Relaxed crystal structures

SrHfTeO6 (P312), relaxed in r2SCAN:
{"group": "P312", "cell": {"a": 5.384, "c": 5.292}, "sites": [["Sr", "1a", 0, 0, 0], ["Hf", "1d", "1/3", "2/3", 0.5], ["Te", "1f", "2/3", "1/3", 0.5], ["O", "6l", 0.3881, 0.0214, 0.2942]]}

Na2HfTeO6 (P21/c), relaxed in r2SCAN:
{"group": "P2_1/n", "cell": {"a": 5.463, "b": 5.531, "c": 7.781, "beta": 89.94}, "sites": [["Na", "4e", 0.5061, 0.9698, 0.2504], ["Te", "2a", 0, 0, 0], ["Hf", "2d", 0, 0, 0.5], ["O", "4e", 0.0762, 0.0171, 0.2401], ["O", "4e", 0.7197, 0.2014, 0.0389], ["O", "4e", 0.1983, 0.2804, 0.9607]]}

Hf2V2O9 (Cmce), relaxed in r2SCAN:
{"group": "Cmce", "cell": {"a": 6.772, "b": 8.979, "c": 12.312}, "sites": [["Hf", "8f", 0, 0.2043, 0.0506], ["V", "8f", 0, 0.3967, 0.8471], ["O", "4a", 0, 0, 0], ["O", "8f", 0, 0.4223, 0.1227], ["O", "8f", 0, 0.1316, 0.2125], ["O", "16g", 0.1865, 0.3041, 0.917]]}

Hf2O(AsO4)2 (Cmce), relaxed in r2SCAN:
{"group": "Cmce", "cell": {"a": 6.715, "b": 8.947, "c": 12.244}, "sites": [["Hf", "8f", 0, 0.202, 0.0566], ["As", "8f", 0, 0.3991, 0.8496], ["O", "4a", 0, 0, 0], ["O", "8f", 0, 0.4215, 0.1201], ["O", "8f", 0, 0.1257, 0.2162], ["O", "16g", 0.1813, 0.3024, 0.9176]]}

KHfO(AsO4) (Pna21), relaxed in r2SCAN:
{"group": "Pna2_1", "cell": {"a": 13.619, "b": 6.794, "c": 11.272}, "sites": [["K", "4a", 0.3628, 0.7775, 0.312], ["K", "4a", 0.1105, 0.7082, 0.0713], ["Hf", "4a", 0.3732, 0.504, 0.022], ["Hf", "4a", 0.2433, 0.2588, 0.2678], ["As", "4a", 0.4957, 0.3398, 0.2744], ["As", "4a", 0.1784, 0.5062, 0.523], ["O", "4a", 0.4855, 0.5027, 0.1628], ["O", "4a", 0.5038, 0.4668, 0.4026], ["O", "4a", 0.396, 0.1933, 0.289], ["O", "4a", 0.5934, 0.192, 0.2501], ["O", "4a", 0.2246, 0.9739, 0.6517], ["O", "4a", 0.2231, 0.0524, 0.3967], ["O", "4a", 0.1054, 0.3124, 0.5526], ["O", "4a", 0.1065, 0.7024, 0.4999], ["O", "4a", 0.255, 0.5329, 0.6401], ["O", "4a", 0.2519, 0.4711, 0.4047]]}

NaHfO(AsO4) (Pna21), relaxed in r2SCAN:
{"group": "Pna2_1", "cell": {"a": 13.442, "b": 6.669, "c": 11.095}, "sites": [["Na", "4a", 0.315, 0.8219, 0.312], ["Na", "4a", 0.1037, 0.7705, 0.1241], ["Hf", "4a", 0.3725, 0.5378, 0.0533], ["Hf", "4a", 0.2189, 0.2918, 0.2791], ["As", "4a", 0.4755, 0.3336, 0.3124], ["As", "4a", 0.1822, 0.5414, 0.5471], ["O", "4a", 0.4713, 0.5326, 0.2178], ["O", "4a", 0.4886, 0.4067, 0.4574], ["O", "4a", 0.3688, 0.2016, 0.3053], ["O", "4a", 0.5674, 0.1744, 0.2707], ["O", "4a", 0.2469, 0.0136, 0.661], ["O", "4a", 0.198, 0.0674, 0.4017], ["O", "4a", 0.1168, 0.344, 0.5963], ["O", "4a", 0.1039, 0.7348, 0.5405], ["O", "4a", 0.2784, 0.5647, 0.645], ["O", "4a", 0.2351, 0.5157, 0.4102]]}

HfAs2O7 (Pa-3), relaxed in r2SCAN:
{"group": "Pa-3", "cell": {"a": 8.77}, "sites": [["Hf", "4a", 0, 0, 0], ["As", "8c", 0.3868, 0.3868, 0.3868], ["O", "4b", 0.5, 0.5, 0.5], ["O", "24d", 0.4421, 0.2086, 0.4123]]}

TlHfO(AsO4) (Pna21), relaxed in r2SCAN:
{"group": "Pna2_1", "cell": {"a": 13.697, "b": 6.844, "c": 11.281}, "sites": [["Tl", "4a", 0.3675, 0.7821, 0.312], ["Tl", "4a", 0.1107, 0.6898, 0.0656], ["Hf", "4a", 0.3733, 0.5055, 0.0078], ["Hf", "4a", 0.2442, 0.2606, 0.2543], ["As", "4a", 0.4975, 0.3391, 0.2575], ["As", "4a", 0.1792, 0.5079, 0.5097], ["O", "4a", 0.4878, 0.4976, 0.144], ["O", "4a", 0.5077, 0.4647, 0.3854], ["O", "4a", 0.3964, 0.1994, 0.2716], ["O", "4a", 0.5947, 0.1914, 0.2351], ["O", "4a", 0.223, 0.9754, 0.6389], ["O", "4a", 0.2237, 0.0552, 0.3831], ["O", "4a", 0.1083, 0.3131, 0.5388], ["O", "4a", 0.1091, 0.7045, 0.4859], ["O", "4a", 0.2559, 0.5381, 0.6259], ["O", "4a", 0.2514, 0.4713, 0.3904]]}

CsHfVO5 (Pna21), relaxed in r2SCAN:
{"group": "Pna2_1", "cell": {"a": 14.048, "b": 7.035, "c": 11.324}, "sites": [["Cs", "4a", 0.3806, 0.78, 0.312], ["Cs", "4a", 0.1089, 0.6919, 0.0622], ["Hf", "4a", 0.3705, 0.4995, 0.9969], ["Hf", "4a", 0.2459, 0.256, 0.2457], ["V", "4a", 0.4997, 0.3309, 0.2471], ["V", "4a", 0.178, 0.5036, 0.4988], ["O", "4a", 0.4831, 0.4825, 0.1325], ["O", "4a", 0.5146, 0.4611, 0.3725], ["O", "4a", 0.397, 0.202, 0.2661], ["O", "4a", 0.6002, 0.1934, 0.2233], ["O", "4a", 0.2197, 0.9618, 0.6288], ["O", "4a", 0.224, 0.0563, 0.3746], ["O", "4a", 0.1122, 0.304, 0.5272], ["O", "4a", 0.1118, 0.7034, 0.4705], ["O", "4a", 0.2507, 0.5423, 0.6175], ["O", "4a", 0.2516, 0.4574, 0.3826]]}

NaHfO(AsO4) (C2/c), relaxed in r2SCAN:
{"group": "C2/c", "cell": {"a": 6.981, "b": 8.99, "c": 7.499, "beta": 114.54}, "sites": [["Na", "4e", 0, 0.3247, 0.25], ["Hf", "4a", 0, 0, 0], ["As", "4e", 0, 0.677, 0.25], ["O", "4e", 0, 0.0751, 0.25], ["O", "8f", 0.099, 0.2161, 0.6227], ["O", "8f", 0.1818, 0.4376, 0.9092]]}

TlHfO(AsO4) (P41), relaxed in r2SCAN:
{"group": "P4_1", "cell": {"a": 6.903, "c": 11.307}, "sites": [["Tl", "4a", 0.265, 0.228, 0.3], ["Hf", "4a", -0.0086, 0.2427, -0.0021], ["As", "4a", 0.4955, 0.1576, 0.0029], ["O", "4a", 0.9542, 0.0451, 0.1251], ["O", "4a", 0.9897, 0.4632, 0.1356], ["O", "4a", 0.0182, 0.4784, 0.8749], ["O", "4a", 0.2959, 0.2934, 0.0256], ["O", "4a", 0.6945, 0.2922, 0.9794]]}

TlHfO(AsO4) (P21/c), relaxed in r2SCAN:
{"group": "P2_1/n", "cell": {"a": 6.826, "b": 11.251, "c": 13.693, "beta": 90.8}, "sites": [["Tl", "4e", 0.5291, 0.0798, 0.1333], ["Tl", "4e", 0.9332, 0.3306, 0.1344], ["Hf", "4e", 0.2651, 0.7565, 0.1234], ["Hf", "2a", 0, 0, 0], ["Hf", "2d", 0.5, 0.5, 0], ["As", "4e", 0.0858, 0.0017, 0.2502], ["As", "4e", 0.7649, 0.7475, 0.0712], ["O", "4e", 0.2553, 0.8939, 0.2377], ["O", "4e", 0.2014, 0.1337, 0.2572], ["O", "4e", 0.9376, 0.0096, 0.1501], ["O", "4e", 0.9478, 0.9742, 0.3487], ["O", "4e", 0.2251, 0.8864, 0.0266], ["O", "4e", 0.3038, 0.6301, 0.0273], ["O", "4e", 0.572, 0.7846, 0.1399], ["O", "4e", 0.9631, 0.7295, 0.1436], ["O", "4e", 0.8008, 0.858, 0.989], ["O", "4e", 0.7305, 0.6241, 1.0035]]}
